Relaxed structures: Fm-3m NbC(100) on I4/mmm NbPd3(001)

8 cells of NbC(100) on 5 of NbPd3(001), with [010] along [120]; the film is strained by −2.7% and −2.7% in the plane and +0.8% along its normal. The learned potential PET-MAD placed the film on the substrate, for up to three pairs of terminations. DFT then relaxed up to 6 Å on each side of the interface, with the rest of the substrate held and the rest of the film rigid, and the same atoms of each slab alone.

The interface (48 C, 63 Nb and 45 Pd atoms), relaxed in r2SCAN+rVV10:
156
Lattice="3.8963 7.7926 0 -7.7926 3.8963 0 0 0 38.4" pbc="T T F"
Pd -3.895 1.951 7.391
Pd 0.002 1.951 7.391
Pd -5.843 3.899 7.39
Pd -1.946 3.899 7.39
Pd 1.95 3.899 7.39
Pd -3.895 5.847 7.391
Pd 0.002 5.847 7.391
Pd -1.946 7.795 7.39
Pd 1.95 7.795 7.39
Pd -3.895 9.743 7.391
Nb -7.79 3.9 9.239
Nb -3.893 3.9 9.239
Nb 0.003 3.9 9.239
Nb -3.893 7.796 9.239
Nb 0.003 7.796 9.239
Pd -1.95 1.95 9.258
Pd -5.846 5.847 9.258
Pd -1.95 5.847 9.258
Pd 1.947 5.847 9.258
Pd -1.95 9.743 9.258
Pd -3.894 1.948 11.266
Pd 0.002 1.948 11.266
Pd -5.843 3.897 11.266
Pd -1.947 3.897 11.266
Pd -3.894 5.845 11.266
Pd 0.002 5.845 11.266
Pd -5.843 7.793 11.266
Pd -1.947 7.793 11.266
Pd 1.95 7.793 11.266
Pd -3.894 9.741 11.266
Nb -1.952 1.94 13.247
Pd 0.002 3.898 13.218
Nb -5.834 5.839 13.247
Nb -1.955 5.852 13.247
Nb 1.957 5.854 13.247
Nb -1.947 9.742 13.247
Pd -7.764 3.902 13.257
Pd -3.89 3.87 13.257
Pd -3.9 7.82 13.257
Pd -0.025 7.788 13.258
Pd 0.04 1.975 15.215
Pd -1.921 3.86 15.216
Pd 1.924 3.937 15.217
Pd -3.893 5.845 15.171
Pd -0.037 5.82 15.219
Pd 1.95 7.794 15.171
Pd -5.803 3.86 15.273
Pd -1.987 7.832 15.272
Pd -0.036 9.702 15.274
Pd -3.857 9.782 15.271
Pd -2.057 1.794 17.238
Pd -5.686 5.736 17.237
Pd -2.103 5.959 17.242
Pd 2.063 6.002 17.241
Nb 0.07 0.25 17.258
Nb -3.647 3.83 17.255
Nb 0.002 3.896 17.304
Nb -0.065 7.549 17.252
Nb -4.141 7.862 17.254
Pd -1.946 9.743 17.552
C -3.898 5.845 18.665
C 1.949 7.795 18.663
C -2.957 3.008 19.428
C -6.902 4.837 19.428
C -0.89 6.855 19.426
C -4.835 8.685 19.426
C 0.001 3.898 19.468
C -1.947 9.742 19.626
Nb -0.98 1.944 19.692
Nb -4.968 3.942 19.679
Nb -1.953 4.878 19.693
Nb 0.98 5.852 19.692
Nb -5.837 6.814 19.692
Nb -2.822 7.751 19.679
Nb 0.044 8.867 19.679
Nb -3.939 10.617 19.679
C -0.985 1.953 21.843
Nb -2.93 2.954 21.821
Nb 0.001 3.898 21.841
Nb -6.848 4.864 21.82
C -1.944 4.884 21.843
C 0.987 5.843 21.843
C -5.847 6.809 21.843
Nb -0.943 6.829 21.822
Nb -4.861 8.739 21.821
C -4.88 3.908 21.858
C -2.911 7.785 21.858
C 0.011 8.78 21.858
Nb -1.947 9.743 21.911
C -3.905 10.706 21.859
Nb -3.895 5.846 21.985
Nb 1.949 7.795 21.985
Nb -0.968 1.948 24.075
C -2.922 2.928 24.133
Nb -4.875 3.898 24.099
C 0.001 3.898 24.127
C -6.821 4.872 24.133
Nb -1.949 4.868 24.075
C -3.895 5.847 24.142
Nb 0.97 5.848 24.075
Nb -5.842 6.826 24.074
C -0.97 6.821 24.133
Nb -2.916 7.795 24.099
C 1.949 7.795 24.142
C -4.869 8.765 24.133
Nb 0.001 8.775 24.099
Nb -3.895 10.711 24.099
C -1.947 9.743 24.151
C -0.973 1.95 26.407
Nb -2.921 2.925 26.407
C -4.869 3.898 26.407
Nb 0.001 3.898 26.407
Nb -6.817 4.873 26.407
C -1.947 4.873 26.407
Nb -3.895 5.847 26.407
C 0.975 5.847 26.407
C -5.843 6.821 26.407
Nb -0.973 6.821 26.407
C -2.921 7.795 26.407
Nb 1.949 7.795 26.407
Nb -4.869 8.769 26.407
C 0.001 8.769 26.407
Nb -1.947 9.743 26.407
C -3.895 10.717 26.407
Nb -0.975 1.95 28.614
Nb -4.871 3.899 28.614
Nb -1.949 4.873 28.614
Nb 0.973 5.847 28.614
Nb -5.845 6.821 28.614
Nb -2.923 7.795 28.614
Nb -0.001 8.769 28.614
Nb -3.897 10.717 28.614
C -2.922 2.924 28.677
C 0 3.898 28.677
C -6.819 4.872 28.677
C -3.897 5.846 28.677
C -0.974 6.82 28.677
C 1.948 7.794 28.677
C -4.871 8.768 28.677
C -1.948 9.742 28.677
Nb -2.92 2.927 30.767
Nb 0.002 3.901 30.767
Nb -6.816 4.875 30.767
Nb -3.894 5.849 30.767
Nb -0.972 6.823 30.767
Nb 1.951 7.797 30.767
Nb -4.868 8.771 30.767
Nb -1.946 9.746 30.767
C -0.971 1.952 31.01
C -4.868 3.9 31.01
C -1.945 4.874 31.01
C 0.977 5.848 31.01
C -5.842 6.822 31.01
C -2.919 7.796 31.01
C 0.003 8.77 31.01
C -3.894 10.718 31.01

The strained slab of Fm-3m NbC(100) alone (48 C and 48 Nb atoms), relaxed in r2SCAN+rVV10:
96
Lattice="3.8963 7.7926 0 -7.7926 3.8963 0 0 0 25.6" pbc="T T F"
C -2.925 2.907 7.06
C -0.003 3.881 7.061
C -6.822 4.856 7.061
C -3.9 5.83 7.061
C -0.977 6.804 7.06
C 1.945 7.778 7.061
C -4.874 8.752 7.061
C -1.952 9.726 7.06
Nb -0.977 1.934 7.272
Nb -4.874 3.882 7.272
Nb -1.951 4.856 7.272
Nb 0.971 5.83 7.272
Nb -5.848 6.804 7.272
Nb -2.925 7.778 7.272
Nb -0.003 8.752 7.272
Nb -3.9 10.7 7.272
C -0.978 1.933 9.366
Nb -2.926 2.908 9.436
C -4.874 3.881 9.366
Nb -0.004 3.882 9.436
Nb -6.822 4.856 9.436
C -1.952 4.856 9.366
Nb -3.9 5.83 9.436
C 0.971 5.83 9.366
C -5.848 6.804 9.366
Nb -0.978 6.804 9.436
C -2.926 7.778 9.366
Nb 1.945 7.778 9.436
Nb -4.874 8.752 9.436
C -0.003 8.752 9.366
Nb -1.951 9.726 9.436
C -3.9 10.7 9.366
Nb -0.978 1.934 11.616
Nb -4.874 3.882 11.615
Nb -1.952 4.856 11.616
Nb 0.971 5.83 11.616
Nb -5.848 6.804 11.615
Nb -2.926 7.778 11.616
Nb -0.003 8.752 11.616
Nb -3.9 10.7 11.616
C -2.926 2.907 11.686
C -0.003 3.881 11.686
C -6.822 4.856 11.685
C -3.9 5.829 11.686
C -0.977 6.804 11.686
C 1.945 7.778 11.686
C -4.874 8.752 11.686
C -1.952 9.726 11.685
C -0.977 1.933 13.94
Nb -2.926 2.908 13.94
C -4.874 3.881 13.94
Nb -0.003 3.881 13.94
Nb -6.822 4.856 13.94
C -1.951 4.856 13.94
Nb -3.9 5.83 13.94
C 0.971 5.83 13.94
C -5.848 6.804 13.94
Nb -0.977 6.804 13.94
C -2.925 7.778 13.94
Nb 1.945 7.778 13.94
Nb -4.874 8.752 13.94
C -0.003 8.752 13.94
Nb -1.951 9.726 13.94
C -3.9 10.7 13.94
Nb -0.979 1.933 16.147
Nb -4.876 3.882 16.147
Nb -1.953 4.856 16.147
Nb 0.969 5.83 16.147
Nb -5.85 6.804 16.147
Nb -2.927 7.778 16.147
Nb -0.005 8.752 16.147
Nb -3.902 10.7 16.147
C -2.927 2.907 16.21
C -0.005 3.881 16.21
C -6.823 4.855 16.21
C -3.901 5.829 16.21
C -0.979 6.803 16.21
C 1.944 7.777 16.21
C -4.875 8.751 16.21
C -1.953 9.725 16.21
Nb -2.924 2.91 18.3
Nb -0.002 3.884 18.3
Nb -6.82 4.858 18.3
Nb -3.898 5.832 18.3
Nb -0.976 6.806 18.3
Nb 1.946 7.78 18.3
Nb -4.872 8.755 18.3
Nb -1.95 9.729 18.3
C -0.976 1.935 18.544
C -4.872 3.883 18.544
C -1.95 4.857 18.544
C 0.973 5.831 18.544
C -5.846 6.805 18.544
C -2.924 7.779 18.544
C -0.002 8.753 18.544
C -3.898 10.701 18.544

The interface (48 C, 63 Nb and 45 Pd atoms), relaxed in r2SCAN+rVV10:
156
Lattice="3.8963 7.7926 0 -7.7926 3.8963 0 0 0 38.4" pbc="T T F"
Pd -0.002 0.004 7.363
Nb -1.948 1.952 7.422
Pd -3.898 3.9 7.363
Pd -0.002 3.9 7.363
Nb -5.844 5.848 7.422
Nb -1.948 5.848 7.422
Nb 1.949 5.848 7.422
Pd -3.898 7.797 7.363
Pd -0.002 7.797 7.363
Nb -1.948 9.745 7.422
Pd -3.895 1.949 9.338
Pd 0.002 1.949 9.338
Pd -5.843 3.897 9.336
Pd -1.947 3.897 9.336
Pd 1.949 3.897 9.336
Pd -3.895 5.846 9.338
Pd 0.002 5.846 9.338
Pd -1.947 7.793 9.336
Pd 1.949 7.793 9.336
Pd -3.895 9.742 9.338
Pd -1.948 1.95 11.339
Pd -5.844 5.846 11.339
Pd -1.948 5.846 11.339
Pd 1.948 5.846 11.339
Pd -1.948 9.742 11.339
Nb -0.004 0.002 11.376
Nb -3.9 3.898 11.376
Nb -0.004 3.898 11.376
Nb -3.9 7.795 11.376
Nb -0.004 7.795 11.376
Pd -3.892 1.949 13.334
Pd 0.001 1.968 13.337
Pd -5.865 3.901 13.338
Pd -3.901 5.827 13.338
Pd -0.009 5.847 13.334
Pd -5.828 7.791 13.338
Pd -1.95 7.801 13.334
Pd 1.945 7.787 13.334
Pd -1.95 3.898 13.372
Pd -3.899 9.742 13.372
Nb -1.944 1.917 15.32
Nb 1.912 5.838 15.32
Nb -1.958 5.879 15.32
Nb -1.918 9.748 15.32
Pd -0.035 0.101 15.379
Pd -3.997 3.863 15.38
Pd 0.098 3.928 15.379
Nb -5.847 5.845 15.391
Pd -3.867 7.695 15.38
Pd -0.004 7.793 15.386
Pd -1.949 3.897 17.061
Pd -3.901 9.744 17.062
Pd -0.067 5.852 17.348
Pd 1.937 7.73 17.346
Pd -3.833 1.942 17.351
Pd -0.014 2.086 17.384
Pd -5.985 3.884 17.381
Pd -3.888 5.705 17.38
Pd -5.709 7.804 17.383
Pd -1.946 7.86 17.353
C -2.939 1.944 19.575
C -0.021 2.889 19.567
C -6.807 3.876 19.566
C -3.898 4.882 19.565
C -0.979 5.827 19.575
C 1.944 6.814 19.575
C -4.903 7.791 19.567
Nb -0.01 7.783 19.638
C -1.965 8.749 19.575
Nb -0.973 0.958 19.762
Nb -4.877 2.921 19.763
Nb -1.961 3.885 19.759
Nb 0.957 4.849 19.761
Nb -5.854 5.834 19.75
Nb -2.942 6.813 19.763
Nb -3.908 9.729 19.76
C -0.985 0.964 21.899
Nb -2.922 1.925 21.944
C -4.883 2.911 21.899
C -1.959 3.885 21.902
C 0.965 4.859 21.899
C -5.855 5.833 21.883
Nb -0.996 5.845 21.944
C -2.933 6.806 21.899
Nb 1.925 6.796 21.944
C -0.011 7.781 21.864
Nb -1.947 8.767 21.944
C -3.907 9.73 21.902
Nb -0.003 2.92 21.957
Nb -6.838 3.893 21.958
Nb -3.915 4.851 21.959
Nb -4.873 7.774 21.958
Nb -0.989 0.962 24.142
Nb -4.882 2.906 24.143
Nb -1.96 3.884 24.138
Nb 0.961 4.863 24.143
Nb -2.929 6.808 24.143
Nb -0.01 7.781 24.15
Nb -3.908 9.729 24.137
C -2.936 1.937 24.206
C -0.013 2.909 24.207
C -6.828 3.883 24.207
C -3.906 4.861 24.207
Nb -5.855 5.833 24.157
C -0.982 5.833 24.206
C 1.937 6.81 24.206
C -4.883 7.783 24.207
C -1.959 8.752 24.206
C -0.985 0.963 26.472
Nb -2.933 1.937 26.472
C -4.881 2.911 26.472
Nb -0.011 2.911 26.472
Nb -6.83 3.885 26.472
C -1.959 3.885 26.472
Nb -3.907 4.859 26.472
C 0.963 4.859 26.472
C -5.855 5.833 26.472
Nb -0.985 5.833 26.472
C -2.933 6.807 26.472
Nb 1.937 6.807 26.472
Nb -4.881 7.781 26.472
C -0.011 7.781 26.472
Nb -1.959 8.755 26.472
C -3.907 9.729 26.472
Nb -0.987 0.963 28.68
C -2.934 1.936 28.742
Nb -4.883 2.911 28.68
C -0.012 2.91 28.742
C -6.831 3.884 28.742
Nb -1.961 3.885 28.68
C -3.909 4.858 28.742
Nb 0.961 4.859 28.68
Nb -5.857 5.833 28.68
C -0.986 5.832 28.742
Nb -2.935 6.807 28.68
C 1.936 6.806 28.742
C -4.883 7.78 28.742
Nb -0.013 7.781 28.68
C -1.96 8.755 28.742
Nb -3.909 9.729 28.68
Nb -2.932 1.939 30.832
Nb -0.01 2.913 30.832
Nb -6.828 3.887 30.832
Nb -3.906 4.862 30.832
Nb -0.984 5.836 30.832
Nb 1.939 6.81 30.832
Nb -4.88 7.784 30.832
Nb -1.958 8.758 30.832
C -0.983 0.964 31.076
C -4.88 2.912 31.076
C -1.957 3.886 31.076
C 0.965 4.86 31.076
C -5.854 5.834 31.076
C -2.931 6.808 31.076
C -0.009 7.782 31.076
C -3.906 9.73 31.076
